Relaxed structures: Fm-3m Cu(110) on Cmc21 Ge2ON2(110)

6 cells of Cu(110) on 2 of Ge2ON2(110), with [1-10] along [001]; the film is strained by +2.1% and +1.2% in the plane and −1.1% along its normal. The learned potential PET-MAD placed the film on the substrate, for up to three pairs of terminations. DFT then relaxed up to 6 Å on each side of the interface, with the rest of the substrate held and the rest of the film rigid, and the same atoms of each slab alone.

The interface (60 Cu, 32 Ge, 32 N and 16 O atoms), relaxed in r2SCAN+rVV10:
140
Lattice="5.1091 0 0 0 10.9336 0 0 0 44.8" pbc="T T F"
N 0.735 2.428 7.158
N 0.735 7.895 7.158
Ge 2.362 2.766 7.585
O 3.079 4.341 7.595
Ge 2.362 8.233 7.585
O 3.079 9.808 7.595
N 3.353 1.556 8.432
N 3.353 7.023 8.432
Ge 0.048 1.735 8.663
Ge 0.048 7.202 8.663
Ge 2.573 5.447 8.909
Ge 2.573 10.914 8.909
N 0.78 0.107 9.166
N 0.78 5.574 9.166
O 0.376 2.779 10.08
O 0.376 8.246 10.08
Ge 0.019 4.463 10.417
N 3.333 4.806 10.436
Ge 0.019 9.93 10.417
N 3.333 10.273 10.436
N 0.777 4.809 12.046
N 0.777 10.276 12.046
Ge 2.571 5.132 12.072
Ge 2.571 10.599 12.072
O 3.016 1.32 12.477
O 3.016 6.787 12.477
N 3.332 4.025 13.316
N 3.332 9.491 13.316
Ge 0.016 4.192 13.593
Ge 0.016 9.659 13.593
Ge 2.571 2.423 13.776
Ge 2.571 7.89 13.776
N 0.777 2.591 14.053
N 0.777 8.058 14.053
O 0.462 5.295 14.891
O 0.462 10.762 14.891
Ge 0.016 1.484 15.297
N 3.332 1.806 15.323
Ge 0.016 6.951 15.297
N 3.332 7.273 15.323
N 0.777 1.789 16.935
N 0.777 7.256 16.935
Ge 2.571 2.111 16.961
Ge 2.571 7.578 16.961
O 3.016 3.766 17.366
O 3.016 9.233 17.366
N 3.332 1.004 18.205
N 3.332 6.471 18.205
Ge 0.016 1.171 18.482
Ge 0.016 6.638 18.482
Ge 2.571 4.87 18.665
Ge 2.571 10.336 18.665
N 0.777 5.037 18.942
N 0.777 10.504 18.942
O 0.462 2.275 19.78
O 0.462 7.742 19.78
Ge 0.016 3.93 20.186
N 3.329 4.216 20.197
Ge 0.016 9.397 20.186
N 3.333 9.734 20.22
N 0.775 4.254 21.814
Ge 2.575 4.574 21.823
N 0.774 9.717 21.832
Ge 2.571 10.03 21.862
O 2.924 6.27 22.072
O 3.03 0.737 22.304
N 3.324 3.464 23.084
N 3.32 8.924 23.117
Ge 0.016 3.564 23.302
Ge 0.011 9.082 23.376
Ge 2.569 7.278 23.486
Ge 2.581 1.844 23.591
N 0.764 1.968 23.753
N 0.763 7.45 23.752
O 0.492 4.557 24.721
O 0.384 10.259 24.685
N 3.306 6.464 24.9
Ge 5.103 6.299 25.008
Ge 0.035 1.123 25.225
N 3.313 1.431 25.233
Cu 3.24 3.08 26.512
Cu 0.695 3.41 26.538
Cu 3.172 10.716 26.582
Cu 3.232 7.053 26.7
Cu 0.703 10.341 26.719
Cu 0.797 7.067 26.97
Cu 1.935 1.492 27.83
Cu 4.642 1.471 27.812
Cu 2.046 5.081 27.812
Cu 4.556 5.135 27.821
Cu 2.058 8.833 27.969
Cu 4.493 8.8 27.969
Cu 0.73 3.338 29.043
Cu 3.294 3.297 29.011
Cu 3.258 6.937 29.124
Cu 0.729 10.597 29.137
Cu 3.285 10.676 29.083
Cu 0.72 6.97 29.265
Cu 1.998 1.524 30.339
Cu 4.56 1.522 30.334
Cu 4.548 5.116 30.35
Cu 2.002 5.112 30.352
Cu 2.012 8.803 30.421
Cu 4.543 8.802 30.411
Cu 0.722 3.317 31.581
Cu 3.274 3.315 31.571
Cu 3.278 6.949 31.594
Cu 0.721 6.95 31.645
Cu 0.721 10.639 31.599
Cu 3.276 10.638 31.584
Cu 1.998 1.501 32.85
Cu 4.553 1.501 32.85
Cu 1.998 5.146 32.85
Cu 4.553 5.146 32.85
Cu 1.998 8.79 32.85
Cu 4.553 8.79 32.85
Cu 0.723 3.323 34.073
Cu 3.277 3.323 34.073
Cu 0.723 6.968 34.073
Cu 3.277 6.968 34.073
Cu 0.723 10.612 34.073
Cu 3.277 10.612 34.073
Cu 2.004 1.501 35.289
Cu 4.558 1.501 35.289
Cu 2.004 5.146 35.289
Cu 4.558 5.146 35.289
Cu 2.004 8.79 35.289
Cu 4.558 8.79 35.289
Cu 0.725 3.321 36.585
Cu 3.279 3.321 36.585
Cu 0.725 6.966 36.585
Cu 3.279 6.966 36.585
Cu 0.725 10.61 36.585
Cu 3.279 10.61 36.585
Cu 2.001 1.498 37.687
Cu 4.556 1.498 37.687
Cu 2.001 5.143 37.687
Cu 4.556 5.143 37.687
Cu 2.001 8.787 37.687
Cu 4.556 8.787 37.687

The slab of Cmc21 Ge2ON2(110) alone (32 Ge, 32 N and 16 O atoms), relaxed in r2SCAN+rVV10:
80
Lattice="5.1091 0 0 0 10.9336 0 0 0 32" pbc="T T F"
N 0.735 2.428 7.035
N 0.735 7.895 7.035
Ge 2.362 2.766 7.461
O 3.079 4.341 7.471
Ge 2.362 8.233 7.461
O 3.079 9.808 7.471
N 3.353 1.556 8.309
N 3.353 7.023 8.309
Ge 0.048 1.735 8.54
Ge 0.048 7.202 8.54
Ge 2.573 5.447 8.786
Ge 2.573 10.914 8.786
N 0.78 0.107 9.042
N 0.78 5.574 9.042
O 0.376 2.779 9.956
O 0.376 8.246 9.956
Ge 0.019 4.463 10.293
N 3.333 4.806 10.312
Ge 0.019 9.93 10.293
N 3.333 10.273 10.312
N 0.777 4.809 11.922
Ge 2.571 5.132 11.948
N 0.777 10.276 11.922
Ge 2.571 10.599 11.948
O 3.016 1.32 12.354
O 3.016 6.787 12.354
N 3.332 4.025 13.192
N 3.332 9.491 13.192
Ge 0.016 4.192 13.469
Ge 0.016 9.659 13.469
Ge 2.571 2.423 13.652
Ge 2.571 7.89 13.652
N 0.777 2.591 13.929
N 0.777 8.058 13.929
O 0.462 5.295 14.768
O 0.462 10.762 14.768
Ge 0.016 1.484 15.173
N 3.332 1.806 15.199
Ge 0.016 6.951 15.173
N 3.332 7.273 15.199
N 0.777 1.789 16.811
Ge 2.571 2.111 16.837
N 0.777 7.256 16.811
Ge 2.571 7.578 16.837
O 3.016 3.766 17.243
O 3.016 9.233 17.243
N 3.332 1.004 18.081
N 3.332 6.471 18.081
Ge 0.016 1.171 18.358
Ge 0.016 6.638 18.358
Ge 2.571 4.87 18.541
Ge 2.571 10.336 18.541
N 0.777 5.037 18.818
N 0.777 10.504 18.818
O 0.462 2.275 19.657
O 0.462 7.742 19.657
Ge 0.016 3.93 20.062
N 3.334 4.255 20.088
Ge 0.016 9.397 20.062
N 3.334 9.722 20.088
N 0.781 4.245 21.698
Ge 2.577 4.593 21.722
N 0.781 9.712 21.698
Ge 2.577 10.06 21.722
O 2.931 0.813 22.06
O 2.931 6.279 22.06
N 3.339 3.482 22.975
N 3.339 8.949 22.975
Ge 0.023 3.607 23.226
Ge 0.023 9.074 23.226
Ge 2.604 1.853 23.48
Ge 2.604 7.32 23.48
N 0.802 2.037 23.715
N 0.802 7.504 23.715
O 0.552 4.718 24.528
O 0.552 10.185 24.528
Ge 4.914 0.813 24.553
Ge 4.914 6.279 24.553
N 3.279 1.129 24.976
N 3.279 6.595 24.975

The strained slab of Fm-3m Cu(110) alone (60 Cu atoms), relaxed in r2SCAN+rVV10:
60
Lattice="5.1091 0 0 0 10.9336 0 0 0 24" pbc="T T F"
Cu 0.713 3.317 6.514
Cu 3.268 3.317 6.514
Cu 0.713 6.962 6.514
Cu 3.268 6.962 6.514
Cu 0.713 10.607 6.514
Cu 3.268 10.607 6.514
Cu 1.99 1.495 7.606
Cu 4.545 1.495 7.606
Cu 1.99 5.14 7.606
Cu 4.545 5.14 7.606
Cu 1.99 8.784 7.606
Cu 4.545 8.784 7.606
Cu 0.713 3.318 8.91
Cu 3.267 3.318 8.91
Cu 0.713 6.962 8.91
Cu 3.267 6.962 8.91
Cu 0.713 10.607 8.91
Cu 3.267 10.607 8.91
Cu 1.989 1.496 10.134
Cu 4.544 1.496 10.134
Cu 1.989 5.14 10.134
Cu 4.544 5.14 10.134
Cu 1.989 8.785 10.134
Cu 4.544 8.785 10.134
Cu 0.711 3.318 11.372
Cu 3.265 3.318 11.372
Cu 0.711 6.963 11.372
Cu 3.265 6.963 11.372
Cu 0.711 10.607 11.372
Cu 3.265 10.607 11.372
Cu 1.987 1.496 12.616
Cu 4.542 1.496 12.616
Cu 1.987 5.14 12.616
Cu 4.542 5.14 12.616
Cu 1.987 8.785 12.616
Cu 4.542 8.785 12.616
Cu 0.712 3.318 13.84
Cu 3.266 3.318 13.84
Cu 0.712 6.963 13.84
Cu 3.266 6.963 13.84
Cu 0.712 10.607 13.84
Cu 3.266 10.607 13.84
Cu 1.993 1.496 15.055
Cu 4.548 1.496 15.055
Cu 1.993 5.141 15.055
Cu 4.548 5.141 15.055
Cu 1.993 8.785 15.055
Cu 4.548 8.785 15.055
Cu 0.714 3.316 16.352
Cu 3.269 3.316 16.352
Cu 0.714 6.96 16.352
Cu 3.269 6.96 16.352
Cu 0.714 10.605 16.352
Cu 3.269 10.605 16.352
Cu 1.99 1.493 17.453
Cu 4.545 1.493 17.453
Cu 1.99 5.138 17.453
Cu 4.545 5.138 17.453
Cu 1.99 8.782 17.453
Cu 4.545 8.782 17.453
